Relaxed structures from a DFT study of Ti at the Σ13 (320)[001] symmetric tilt grain boundary in fcc Cu

They can include metastable forms and reference structures, such as a clean host or a free molecule. Learned potentials proposed many of the starting structures, and made any amorphous part.

A bicrystal and its third vector (Cu149Ti), relaxed in r2SCAN:
150
Lattice="5.3635 6.4461 0 -5.3635 6.4461 0 0 0 25.4109" pbc="T T T"
Cu -1.791 2.504 0
Cu 1.789 2.508 0
Cu -3.575 6.279 0
Cu 0.001 6.279 0
Cu 3.576 6.279 0
Cu 0.004 8.951 0
Cu -1.785 4.93 1.136
Cu 1.788 4.93 1.137
Cu -0.001 11.377 1.136
Cu 0.001 1.01 1.278
Cu -1.788 7.456 1.278
Cu 1.788 7.456 1.28
Cu 0.001 3.431 1.751
Cu -1.788 9.877 1.751
Cu 1.788 9.879 1.754
Cu -3.575 5.953 2.458
Cu 0.001 5.955 2.462
Cu 3.576 5.954 2.463
Cu -3.575 8.447 2.737
Cu 0 8.448 2.735
Cu 3.576 8.448 2.735
Cu -1.786 4.426 3.449
Cu 0 10.872 3.449
Cu 1.789 4.425 3.452
Cu 0.001 0.507 3.836
Cu -1.787 6.953 3.836
Cu 1.789 6.954 3.838
Cu 0.002 2.956 4.311
Cu -1.789 9.402 4.311
Cu 1.788 9.403 4.311
Cu -3.575 5.441 4.898
Cu 0.004 5.437 4.904
Cu 3.574 5.437 4.904
Cu -3.575 7.931 5.296
Cu -0.002 7.932 5.29
Cu 3.578 7.931 5.29
Cu -1.787 3.944 5.875
Cu 1.789 3.942 5.886
Cu 0.001 10.39 5.875
Cu -1.783 6.428 6.338
Cu 1.789 6.433 6.342
Cu -0.004 12.874 6.339
Cu 0.001 2.47 6.802
Cu -1.788 8.916 6.802
Cu 1.788 8.918 6.8
Cu -3.575 4.93 7.378
Cu 0.006 4.932 7.389
Cu 3.572 4.932 7.389
Cu -3.575 7.413 7.773
Cu 0.002 7.423 7.78
Cu 3.574 7.423 7.78
Cu -1.779 3.465 8.354
Cu 1.789 3.454 8.38
Cu -0.007 9.911 8.354
Cu -1.788 5.911 8.843
Cu 0.002 12.357 8.844
Cu 1.789 5.906 8.853
Cu 0.01 1.981 9.231
Cu -1.797 8.427 9.231
Cu 1.789 8.44 9.227
Cu -3.575 4.423 9.933
Cu 0.008 4.418 9.944
Cu 3.57 4.417 9.945
Cu -3.575 6.909 10.236
Cu 0.005 6.911 10.223
Cu 3.572 6.91 10.223
Cu -1.781 2.98 10.874
Cu -0.006 9.426 10.876
Cu 1.788 2.976 10.955
Cu -1.774 5.425 11.408
Cu 1.789 5.389 11.422
Cu -0.012 11.87 11.41
Cu -0.017 1.498 11.564
Cu -1.771 7.944 11.564
Cu 1.789 7.919 11.554
Cu -0.044 3.907 12.706
Cu -3.575 6.632 12.706
Cu 0.011 6.586 12.706
Cu 3.566 6.586 12.706
Cu -1.743 10.353 12.707
Ti 1.789 10.361 12.706
Cu -0.016 1.498 13.848
Cu -1.77 7.944 13.848
Cu 1.788 7.92 13.858
Cu -1.774 5.425 14.003
Cu 1.788 5.39 13.991
Cu -0.012 11.871 14.005
Cu -1.781 2.98 14.537
Cu 1.789 2.976 14.458
Cu -0.006 9.427 14.538
Cu -3.575 6.909 15.177
Cu 0.005 6.91 15.189
Cu 3.572 6.91 15.189
Cu -3.575 4.423 15.48
Cu 0.007 4.418 15.467
Cu 3.569 4.419 15.468
Cu 0.01 1.981 16.181
Cu -1.797 8.427 16.182
Cu 1.788 8.44 16.185
Cu -1.788 5.911 16.568
Cu 1.788 5.906 16.559
Cu 0.002 12.357 16.569
Cu 1.788 3.454 17.032
Cu -1.779 3.465 17.058
Cu -0.008 9.911 17.058
Cu -3.575 7.414 17.639
Cu 0.003 7.423 17.632
Cu 3.575 7.423 17.632
Cu -3.575 4.931 18.033
Cu 0.005 4.932 18.023
Cu 3.571 4.932 18.023
Cu 0.001 2.47 18.61
Cu -1.788 8.916 18.61
Cu 1.789 8.918 18.612
Cu -1.783 6.428 19.073
Cu 1.788 6.433 19.07
Cu -0.004 12.874 19.074
Cu -1.787 3.944 19.536
Cu 1.788 3.942 19.526
Cu 0 10.39 19.536
Cu -3.575 7.931 20.116
Cu -0.001 7.932 20.121
Cu 3.579 7.932 20.122
Cu -3.576 5.441 20.513
Cu 0.003 5.437 20.507
Cu 3.573 5.437 20.507
Cu 0.003 2.956 21.101
Cu -1.789 9.402 21.1
Cu 1.789 9.403 21.1
Cu 0.001 0.507 21.575
Cu -1.787 6.954 21.574
Cu 1.788 6.954 21.573
Cu -1.786 4.426 21.961
Cu 1.788 4.426 21.959
Cu 0 10.873 21.962
Cu -3.575 8.447 22.674
Cu 0 8.448 22.676
Cu 3.577 8.448 22.676
Cu 0 5.955 22.949
Cu 3.576 5.955 22.948
Cu -3.575 5.953 22.953
Cu 0.001 3.431 23.66
Cu -1.788 9.877 23.659
Cu 1.788 9.879 23.657
Cu 0.001 1.01 24.132
Cu -1.788 7.456 24.132
Cu 1.788 7.456 24.131
Cu -1.785 4.93 24.274
Cu 1.788 4.93 24.273
Cu -0.001 11.377 24.275

A bicrystal and its third vector (Cu49Ti), relaxed in r2SCAN:
{"group": "Amm2", "cell": {"a": 25.52, "b": 3.576, "c": 12.892}, "sites": [["Cu", "2a", 0, 0, 0.4875], ["Cu", "2a", 0, 0, 0.6947], ["Cu", "2b", 0.5, 0, 0.5146], ["Cu", "4c", 0.0445, 0, 0.8828], ["Cu", "4c", 0.0502, 0, 0.0789], ["Cu", "4c", 0.069, 0, 0.2666], ["Cu", "4c", 0.0964, 0, 0.4623], ["Cu", "4c", 0.1074, 0, 0.6557], ["Cu", "4c", 0.1352, 0, 0.8438], ["Cu", "4c", 0.1505, 0, 0.0399], ["Cu", "4c", 0.1693, 0, 0.2298], ["Cu", "4c", 0.1921, 0, 0.4224], ["Cu", "4c", 0.2077, 0, 0.6156], ["Cu", "4c", 0.2304, 0, 0.8065], ["Cu", "4c", 0.2487, 0, 0.9993], ["Cu", "4c", 0.267, 0, 0.1922], ["Cu", "4c", 0.2894, 0, 0.3831], ["Cu", "4c", 0.3054, 0, 0.576], ["Cu", "4c", 0.3276, 0, 0.7692], ["Cu", "4c", 0.3471, 0, 0.9592], ["Cu", "4c", 0.3622, 0, 0.1541], ["Cu", "4c", 0.3896, 0, 0.3439], ["Cu", "4c", 0.4017, 0, 0.5368], ["Cu", "4c", 0.4265, 0, 0.731], ["Cu", "4c", 0.4482, 0, 0.9207], ["Cu", "4c", 0.4545, 0, 0.1157], ["Ti", "2b", 0.5, 0, 0.3042]]}
